Relaxed structures: Fm-3m Pt(100) on I4/mcm Ta2B(001)

4 cells of Pt(100) on 1 of Ta2B(001), with [01-1] along [010]; the film is strained by +3.6% and +3.6% in the plane and −6.3% along its normal. The learned potential PET-MAD placed the film on the substrate, for up to three pairs of terminations. DFT then relaxed up to 6 Å on each side of the interface, with the rest of the substrate held and the rest of the film rigid, and the same atoms of each slab alone.

The interface (10 B, 24 Pt and 20 Ta atoms), relaxed in r2SCAN+rVV10:
54
Lattice="5.7682 0 0 0 5.7682 0 0 0 35.84" pbc="T T F"
B 0.002 0.001 7.093
B 2.888 2.881 7.09
Ta 1.908 0.979 7.728
Ta 4.792 1.908 7.727
Ta 0.984 3.866 7.724
Ta 3.866 4.789 7.724
B 2.887 2.885 8.921
B 0.002 5.767 8.922
Ta 3.855 0.969 10.166
Ta 0.97 1.915 10.167
Ta 4.799 3.854 10.166
Ta 1.915 4.799 10.166
B 2.885 2.883 11.417
B 0.002 5.767 11.418
Ta 1.931 0.955 12.594
Ta 4.813 1.93 12.594
Ta 0.957 3.837 12.594
Ta 3.839 4.812 12.595
B 0.001 5.768 13.835
B 2.885 2.883 13.855
Ta 3.842 0.952 15.019
Ta 0.954 1.927 15.019
Ta 4.817 3.84 15.019
Ta 1.929 4.815 15.019
B 2.885 2.883 16.15
B 0.001 5.767 16.163
Ta 1.882 1.004 17.439
Ta 4.764 1.88 17.438
Ta 1.006 3.886 17.439
Ta 3.888 4.762 17.438
Pt 2.885 2.882 19.219
Pt 0 5.766 19.217
Pt 0.001 2.881 19.615
Pt 2.884 5.765 19.615
Pt 4.314 1.426 21.421
Pt 1.43 1.451 21.422
Pt 1.454 4.335 21.422
Pt 4.339 4.311 21.421
Pt 0 2.881 23.288
Pt 2.884 2.881 23.292
Pt 0 5.765 23.293
Pt 2.884 5.765 23.288
Pt 1.442 1.438 25.114
Pt 4.326 1.438 25.114
Pt 1.442 4.322 25.114
Pt 4.326 4.322 25.114
Pt 0.003 2.88 26.957
Pt 2.887 2.88 26.957
Pt 0.003 5.764 26.957
Pt 2.887 5.764 26.957
Pt 1.447 1.44 28.752
Pt 4.331 1.44 28.752
Pt 1.447 4.324 28.752
Pt 4.331 4.324 28.752

The slab of I4/mcm Ta2B(001) alone (10 B and 20 Ta atoms), relaxed in r2SCAN+rVV10:
30
Lattice="5.7682 0 0 0 5.7682 0 0 0 24" pbc="T T F"
B 0.002 0.001 6.841
B 2.888 2.881 6.838
Ta 1.908 0.979 7.475
Ta 4.792 1.908 7.475
Ta 0.984 3.866 7.471
Ta 3.866 4.789 7.471
B 2.887 2.885 8.669
B 0.002 5.767 8.669
Ta 3.855 0.969 9.914
Ta 0.97 1.915 9.914
Ta 4.799 3.854 9.914
Ta 1.915 4.799 9.914
B 2.885 2.883 11.164
B 0.002 5.767 11.165
Ta 1.936 0.951 12.338
Ta 4.818 1.934 12.338
Ta 0.952 3.833 12.338
Ta 3.835 4.817 12.338
B 0.001 0 13.562
B 2.885 2.884 13.576
Ta 3.857 0.969 14.761
Ta 0.97 1.911 14.761
Ta 4.8 3.856 14.761
Ta 1.913 4.799 14.761
B 0.001 -0.001 16.038
B 2.885 2.883 16.021
Ta 1.938 0.952 17.159
Ta 4.817 1.937 17.158
Ta 0.953 3.83 17.158
Ta 3.832 4.816 17.158

The strained slab of Fm-3m Pt(100) alone (24 Pt atoms), relaxed in r2SCAN+rVV10:
24
Lattice="5.7682 0 0 0 5.7682 0 0 0 22.4" pbc="T T F"
Pt 2.883 2.875 6.656
Pt 5.767 2.875 6.656
Pt 2.883 5.76 6.656
Pt 5.767 5.76 6.656
Pt 1.44 1.433 8.459
Pt 4.324 1.433 8.46
Pt 1.44 4.317 8.459
Pt 4.324 4.317 8.46
Pt 2.881 2.875 10.289
Pt 5.765 2.875 10.289
Pt 2.881 5.759 10.289
Pt 5.765 5.759 10.289
Pt 1.439 1.433 12.123
Pt 4.323 1.433 12.123
Pt 1.439 4.317 12.123
Pt 4.323 4.317 12.123
Pt -0.001 2.875 13.966
Pt 2.884 2.875 13.966
Pt -0.001 5.759 13.966
Pt 2.884 5.759 13.966
Pt 1.443 1.434 15.761
Pt 4.327 1.434 15.761
Pt 1.443 4.319 15.761
Pt 4.327 4.319 15.761

The interface (10 B, 24 Pt and 20 Ta atoms), relaxed in r2SCAN+rVV10:
54
Lattice="5.7682 0 0 0 5.7682 0 0 0 35.84" pbc="T T F"
B 2.886 2.882 7.004
Ta 1.904 0.962 7.64
Ta 4.807 1.903 7.638
Ta 0.965 3.869 7.639
Ta 3.872 4.804 7.636
B 2.889 2.885 8.786
B 0.002 5.767 8.894
Ta 3.853 0.982 10.053
Ta 0.986 1.918 10.055
Ta 4.785 3.852 10.055
Ta 1.918 4.785 10.054
B 0.002 5.767 11.241
B 2.885 2.883 11.351
Ta 1.922 0.962 12.496
Ta 4.806 1.922 12.496
Ta 0.962 3.846 12.496
Ta 3.846 4.806 12.496
B 2.884 2.884 13.615
B 0 5.768 13.876
Ta 3.815 0.978 14.918
Ta 0.979 1.952 14.918
Ta 4.789 3.815 14.918
Ta 1.952 4.788 14.918
B 0 5.767 15.949
B 2.884 2.883 16.118
Ta 1.825 0.969 17.404
Ta 4.797 1.824 17.403
Ta 0.97 3.941 17.405
Ta 3.941 4.796 17.403
B 2.884 2.882 17.789
Pt 5.763 5.764 19.253
Pt 5.765 2.877 19.62
Pt 2.878 5.757 19.62
Pt 2.879 2.873 19.735
Pt 1.379 1.415 21.523
Pt 4.338 1.374 21.523
Pt 4.378 4.333 21.523
Pt 1.419 4.373 21.523
Pt 2.878 2.873 23.379
Pt 5.762 2.873 23.391
Pt 2.878 5.758 23.391
Pt 5.762 5.758 23.417
Pt 1.436 1.431 25.216
Pt 4.32 1.431 25.216
Pt 1.436 4.315 25.216
Pt 4.32 4.315 25.216
Pt 2.881 2.873 27.06
Pt 5.765 2.873 27.06
Pt 2.881 5.757 27.06
Pt 5.765 5.757 27.06
Pt 1.441 1.433 28.855
Pt 4.325 1.433 28.855
Pt 1.441 4.317 28.855
Pt 4.325 4.317 28.855

The slab of I4/mcm Ta2B(001) alone (10 B and 20 Ta atoms), relaxed in r2SCAN+rVV10:
30
Lattice="5.7682 0 0 0 5.7682 0 0 0 25.6" pbc="T T F"
B 2.886 2.882 7.299
Ta 1.904 0.962 7.935
Ta 4.807 1.903 7.933
Ta 0.965 3.869 7.934
Ta 3.872 4.804 7.931
B 2.889 2.885 9.081
B 0.002 5.767 9.189
Ta 3.853 0.982 10.348
Ta 0.986 1.918 10.35
Ta 4.785 3.852 10.35
Ta 1.918 4.785 10.349
B 0.002 5.767 11.536
B 2.885 2.883 11.646
Ta 1.922 0.962 12.791
Ta 4.806 1.922 12.791
Ta 0.962 3.846 12.791
Ta 3.846 4.806 12.791
B 2.884 2.884 13.905
B 0 0 14.156
Ta 3.817 0.989 15.207
Ta 0.989 1.951 15.207
Ta 4.78 3.817 15.207
Ta 1.952 4.779 15.207
B 0 0 16.3
B 2.884 2.884 16.513
Ta 1.894 0.956 17.631
Ta 4.812 1.894 17.631
Ta 0.956 3.874 17.631
Ta 3.874 4.812 17.631
B 2.884 2.884 18.303

The interface (10 B, 24 Pt and 20 Ta atoms), relaxed in r2SCAN+rVV10:
54
Lattice="5.7682 0 0 0 5.7682 0 0 0 34.56" pbc="T T F"
Ta 3.847 0.958 6.636
Ta 0.962 1.921 6.635
Ta 4.809 3.846 6.638
Ta 1.923 4.812 6.635
B 2.885 2.882 7.773
B 0.003 5.767 7.776
Ta 1.903 0.982 9.01
Ta 4.787 1.903 9.01
Ta 0.983 3.865 9.01
Ta 3.867 4.787 9.01
B 2.885 2.883 10.245
B 0.001 5.767 10.244
Ta 3.846 0.962 11.448
Ta 0.962 1.922 11.448
Ta 4.806 3.846 11.448
Ta 1.922 4.806 11.448
B 0 0 12.641
B 2.885 2.884 12.638
Ta 1.916 0.958 13.883
Ta 4.799 1.927 13.883
Ta 0.97 3.841 13.882
Ta 3.853 4.81 13.883
B 0 0.001 15.208
B 2.886 2.883 15.211
Ta 3.842 0.978 16.323
Ta 0.958 1.906 16.32
Ta 4.812 3.864 16.322
Ta 1.927 4.789 16.319
B 0.003 0 17.114
B 2.886 2.885 17.114
Pt 1.515 0.237 18.61
Pt 4.393 2.656 18.616
Pt 1.38 3.119 18.614
Pt 4.269 5.541 18.619
Pt 2.88 1.436 20.594
Pt 5.765 1.445 20.592
Pt 0.015 4.32 20.594
Pt 2.898 4.329 20.593
Pt 1.444 0.002 22.464
Pt 1.45 2.886 22.463
Pt 4.328 2.879 22.464
Pt 4.335 5.763 22.464
Pt 0.005 1.441 24.291
Pt 2.889 1.441 24.291
Pt 0.005 4.325 24.291
Pt 2.889 4.325 24.291
Pt 1.45 2.882 26.135
Pt 4.334 2.882 26.135
Pt 1.45 5.767 26.135
Pt 4.334 5.767 26.135
Pt 0.01 1.442 27.93
Pt 2.894 1.442 27.93
Pt 0.01 4.326 27.93
Pt 2.894 4.326 27.93

The slab of I4/mcm Ta2B(001) alone (10 B and 20 Ta atoms), relaxed in r2SCAN+rVV10:
30
Lattice="5.7682 0 0 0 5.7682 0 0 0 24" pbc="T T F"
Ta 3.847 0.958 6.831
Ta 0.962 1.921 6.83
Ta 4.809 3.846 6.833
Ta 1.923 4.812 6.83
B 2.885 2.882 7.968
B 0.003 5.767 7.971
Ta 1.903 0.982 9.205
Ta 4.787 1.903 9.206
Ta 0.983 3.865 9.205
Ta 3.867 4.787 9.206
B 2.885 2.883 10.44
B 0.001 5.767 10.439
Ta 3.846 0.962 11.643
Ta 0.962 1.922 11.643
Ta 4.806 3.846 11.643
Ta 1.922 4.806 11.643
B 0 0 12.84
B 2.884 2.884 12.838
Ta 1.927 0.958 14.061
Ta 4.81 1.927 14.061
Ta 0.958 3.842 14.061
Ta 3.842 4.81 14.061
B 0 0 15.291
B 2.884 2.884 15.292
Ta 3.849 0.965 16.489
Ta 0.965 1.919 16.489
Ta 4.804 3.849 16.489
Ta 1.92 4.804 16.489
B 0 0 17.145
B 2.884 2.884 17.146
